Relaxed surfaces of PaPdGa5 (P4/mmm)

Miller indices refer to the conventional cell with roughly a = 4.4 Å, c = 6.9 Å. A slab's termination, or an adsorbate's site, needn't be the most stable one. Unless it was free, the lattice is the bulk crystal's, which may come from another functional.

A (001) slab (20 Ga, 4 Pa and 4 Pd atoms), relaxed in RPBE:
28
Lattice="6.2626 0 0 0 6.2626 0 0 0 29.3846" pbc="T T F"
Pd 0 0 8.287
Ga 1.701 1.701 9.018
Ga 4.562 1.701 9.018
Ga 1.701 4.562 9.018
Ga 4.562 4.562 9.018
Pa 0 0 11.129
Ga 3.131 0 11.192
Ga 0 3.131 11.192
Pa 3.131 3.131 11.226
Ga 1.538 1.538 13.265
Ga 4.724 1.538 13.265
Ga 1.538 4.724 13.265
Ga 4.724 4.724 13.265
Pd 3.131 3.131 14.633
Pd 0 0 14.752
Ga 1.593 1.593 16.12
Ga 4.669 1.593 16.12
Ga 1.593 4.669 16.12
Ga 4.669 4.669 16.12
Pa 0 0 18.158
Ga 3.131 0 18.192
Ga 0 3.131 18.192
Pa 3.131 3.131 18.255
Ga 1.43 1.43 20.367
Ga 4.832 1.43 20.367
Ga 1.43 4.832 20.367
Ga 4.832 4.832 20.367
Pd 3.131 3.131 21.098

A (001) slab with CO added as an adsorbate (1 C, 20 Ga, 1 O, 4 Pa and 4 Pd atoms), relaxed in RPBE with the first 23 atoms held:
30
Lattice="6.2626 0 0 0 6.2626 0 0 0 29.3846" pbc="T T F"
Pd 0 0 7.037
Ga 1.701 1.701 7.768
Ga 4.562 1.701 7.768
Ga 1.701 4.562 7.768
Ga 4.562 4.562 7.768
Pa 0 0 9.879
Ga 3.131 0 9.942
Ga 0 3.131 9.942
Pa 3.131 3.131 9.976
Ga 1.538 1.538 12.015
Ga 4.724 1.538 12.015
Ga 1.538 4.724 12.015
Ga 4.724 4.724 12.015
Pd 3.131 3.131 13.383
Pd 0 0 13.502
Ga 1.593 1.593 14.87
Ga 4.669 1.593 14.87
Ga 1.593 4.669 14.87
Ga 4.669 4.669 14.87
Pa 0 0 16.908
Ga 3.131 0 16.942
Ga 0 3.131 16.942
Pa 3.131 3.131 17.005
Ga 1.48 1.479 19.095
Ga 4.786 1.477 19.094
Ga 1.481 4.782 19.097
Ga 4.785 4.783 19.096
Pd 3.135 3.127 20.131
C 3.164 3.096 22.121
O 3.2 3.059 23.274
